Relaxed point defects in SrPbTe2 (P-3m1)

Each is one defect in a periodic cell, named by the atoms that it adds and removes. Nearby atoms may have rearranged, and its site needn't be the most stable one. Unless it was free, the lattice is the bulk crystal's, which may come from another functional.

One Te vacancy (Pb21Sr21Te41), relaxed in r2SCAN+rVV10:
83
Lattice="9.3111 8.0636 0 -20.9499 -4.0318 0 -4.6555 0 22.8056" pbc="T T T"
Sr -9.311 0.001 0.002
Sr 0.002 0.003 -0.002
Sr -2.331 4.029 -0.002
Sr 2.329 4.033 -0.002
Te -16.29 -1.343 1.946
Te -11.643 -1.342 1.946
Te -9.307 2.69 1.948
Te -4.657 2.683 1.946
Te 0 2.689 1.946
Te 2.327 6.721 1.948
Te 6.983 6.715 1.944
Sr -18.617 -2.684 3.902
Sr -11.636 1.348 3.898
Sr -6.984 1.343 3.907
Sr -2.327 1.338 3.901
Sr -4.654 5.371 3.898
Sr -0.006 5.378 3.901
Sr 4.652 5.376 3.899
Te -11.631 4.03 5.84
Te -2.336 4.026 5.841
Te 2.324 4.042 5.84
Te -13.965 0 5.867
Te -9.32 0.008 5.862
Te -4.659 -0.008 5.862
Te -6.972 4.031 5.863
Pb -0.001 2.689 7.645
Pb -9.358 2.661 7.706
Pb -4.656 2.745 7.71
Pb 2.376 6.698 7.703
Pb -16.225 -1.352 7.778
Pb -11.663 -1.274 7.789
Pb -14.015 2.632 7.787
Te -18.653 -2.673 9.584
Te -16.31 1.337 9.596
Te -6.983 1.344 9.552
Te -11.64 1.361 9.597
Te -2.297 1.359 9.585
Te 0.004 5.342 9.581
Te -4.646 5.371 9.596
Pb -13.97 0.003 11.377
Pb -9.316 0.021 11.377
Pb -4.67 -0.012 11.375
Pb -6.969 4.027 11.375
Pb -1.981 3.844 11.523
Pb 1.978 3.82 11.539
Pb -11.642 4.437 11.535
Te -11.627 -1.365 13.23
Te -16.318 -1.343 13.229
Te -13.954 2.707 13.231
Te -9.323 2.698 13.228
Te -4.637 2.694 13.227
Te 2.325 6.701 13.228
Pb -16.285 1.324 15.031
Pb -11.662 1.346 15.033
Pb -6.984 1.344 14.969
Pb -4.644 5.394 15.032
Pb -18.522 -2.738 15.109
Pb -2.424 1.283 15.107
Pb -0.006 5.487 15.106
Te -18.619 -0.001 16.938
Te -9.299 -0.034 16.937
Te -4.632 0.026 16.938
Te -11.637 4.029 16.937
Te -7.017 4.037 16.939
Te -2.329 4.032 16.938
Te -13.966 -0.001 16.952
Sr -11.647 -1.355 18.898
Sr -20.949 -1.345 18.889
Sr -16.297 -1.333 18.899
Sr -13.953 2.686 18.898
Sr -9.326 2.682 18.903
Sr -4.65 2.703 18.905
Sr 2.34 6.707 18.903
Te -23.278 -2.685 20.846
Te -18.623 -2.693 20.845
Te -6.983 1.342 20.838
Te 0.003 5.374 20.845
Te -16.288 1.349 20.853
Te -11.637 1.336 20.852
Te -4.662 5.378 20.854
Sr -18.621 -0.002 22.799
Sr -9.309 -0.004 22.802
Sr -11.639 4.031 22.801
